Relaxed surfaces of SiCo3Fe2 (P-3m1)

Miller indices refer to the conventional cell with roughly a = 4.0 Å, c = 4.9 Å. A slab's termination, or an adsorbate's site, needn't be the most stable one. Unless it was free, the lattice is the bulk crystal's, which may come from another functional.

A (10-12) slab (18 Co, 12 Fe and 6 Si atoms, net moment 63.6 μB), relaxed in r2SCAN:
36
Lattice="3.978 0 0 0 8.4479 0 0 0 24.1432" pbc="T T F"
Fe 1.989 2.844 7.1
Si 1.989 5.616 7.103
Fe 1.989 8.431 7.055
Co 0 1.421 7.178
Co 0 4.267 7.19
Co 0 6.993 7.167
Fe 0 0.014 9.062
Co 1.989 1.418 9.081
Si 0 2.838 9.076
Co 1.989 4.228 9.113
Fe 0 5.631 9.092
Co 1.989 7.054 9.104
Si 1.989 0.017 11.069
Co 0 1.427 11.065
Fe 1.989 2.816 11.056
Co 0 4.237 11.093
Fe 1.989 5.663 11.098
Co 0 7.062 11.088
Fe 0 0.012 13.045
Co 1.989 1.438 13.05
Fe 0 2.858 13.087
Co 1.989 4.248 13.078
Si 0 5.657 13.074
Co 1.989 7.061 13.056
Co 0 1.447 15.03
Co 0 7.069 15.039
Fe 1.989 0.044 15.051
Si 1.989 2.836 15.067
Co 0 4.257 15.063
Fe 1.989 5.66 15.081
Si 0 0.059 17.04
Co 1.989 1.408 16.954
Fe 0 2.831 17.043
Co 1.989 4.253 16.965
Co 1.989 7.13 16.976
Fe 0 5.692 17.088

A (10-13) slab (21 Co, 14 Fe and 7 Si atoms, net moment 73.5 μB), relaxed in r2SCAN with the first 16 atoms held:
42
Lattice="3.978 0 0 1.989 11.4328 0 0 0 24.2242" pbc="T T F"
Si 1.989 7.294 10.26
Co 3.978 8.68 10.505
Fe 1.989 10.057 10.731
Co 1.989 0.02 10.997
Fe 3.978 1.416 11.263
Co 1.989 2.794 11.489
Si 3.978 4.18 11.733
Co 1.989 5.566 11.978
Fe 3.978 6.943 12.204
Co 1.989 8.339 12.47
Fe 3.978 9.735 12.736
Co 1.989 11.112 12.962
Si 1.989 1.065 13.206
Co 3.978 2.451 13.451
Fe 1.989 3.829 13.677
Co 3.978 5.225 13.943
Co 1.989 0.827 7.211
Si 3.978 2.125 7.435
Co 1.989 3.461 7.628
Fe 3.978 4.895 7.787
Co 1.989 6.243 8.166
Fe 3.978 7.632 8.292
Co 1.989 9.034 8.614
Si 3.978 10.416 8.779
Co 3.978 0.333 9.019
Fe 1.989 1.735 9.285
Co 3.978 3.16 9.567
Fe 1.989 4.535 9.771
Co 3.978 5.914 10.025
Fe 1.989 6.612 14.187
Co 3.978 7.994 14.399
Si 1.989 9.359 14.643
Co 3.978 10.754 14.897
Fe 3.978 0.778 15.267
Co 1.989 2.117 15.352
Fe 3.978 3.491 15.704
Co 1.989 4.925 15.83
Si 3.978 6.281 16.14
Co 1.989 7.627 16.284
Fe 3.978 8.995 16.607
Co 1.989 10.363 16.711
Fe 1.989 0.285 17.036
